Relaxed surfaces of ZrN (Fm-3m)

Miller indices refer to the conventional cell with roughly a = 4.6 Å. A slab's termination, or an adsorbate's site, needn't be the most stable one. Unless it was free, the lattice is the bulk crystal's, which may come from another functional.

A (100) slab with F added as an adsorbate (FN16Zr16), relaxed in r2SCAN with the first 16 atoms held:
33
Lattice="6.4856 0 0 0 6.4856 0 0 0 21.879" pbc="T T F"
N 1.621 1.621 6.217
N 4.864 1.621 6.217
N 1.621 4.864 6.217
N 4.864 4.864 6.217
Zr 0 0 6.36
Zr 3.243 0 6.36
Zr 0 3.243 6.36
Zr 3.243 3.243 6.36
N 0 0 8.505
N 3.243 0 8.505
N 0 3.243 8.505
N 3.243 3.243 8.505
Zr 1.621 1.621 8.572
Zr 4.864 1.621 8.572
Zr 1.621 4.864 8.572
Zr 4.864 4.864 8.572
Zr 0.022 0.022 10.779
Zr 3.221 0.022 10.779
Zr 0.022 3.221 10.779
Zr 3.221 3.221 10.779
N 1.621 1.621 10.937
N 4.864 1.621 10.881
N 1.621 4.864 10.881
N 4.864 4.864 10.926
Zr 4.864 1.621 13.007
Zr 1.621 4.864 13.007
Zr 4.864 4.864 13.013
N 3.251 3.251 13.097
N 6.477 3.251 13.097
N 3.251 6.477 13.097
N 6.477 6.477 13.097
Zr 1.621 1.621 13.3
F 1.621 1.621 15.254

A (100) slab with F added as an adsorbate (FN16Zr16), relaxed in r2SCAN with the first 16 atoms held:
33
Lattice="6.4856 0 0 0 6.4856 0 0 0 21.879" pbc="T T F"
N 1.621 1.621 6.217
N 4.864 1.621 6.217
N 1.621 4.864 6.217
N 4.864 4.864 6.217
Zr 0 0 6.36
Zr 3.243 0 6.36
Zr 0 3.243 6.36
Zr 3.243 3.243 6.36
N 0 0 8.505
N 3.243 0 8.505
N 0 3.243 8.505
N 3.243 3.243 8.505
Zr 1.621 1.621 8.572
Zr 4.864 1.621 8.572
Zr 1.621 4.864 8.572
Zr 4.864 4.864 8.572
Zr 0 0.021 10.761
Zr 3.243 0.037 10.796
Zr 0 3.222 10.761
Zr 3.243 3.206 10.796
N 1.635 4.864 10.885
N 4.851 4.864 10.885
N 1.614 1.621 10.97
N 4.871 1.621 10.97
N 0 3.348 12.977
Zr 1.619 4.864 12.991
Zr 4.867 4.864 12.991
N 0 6.38 12.977
N 3.243 0.016 13.171
Zr 1.563 1.621 13.168
Zr 4.922 1.621 13.168
N 3.243 3.226 13.171
F 0 1.621 14.832
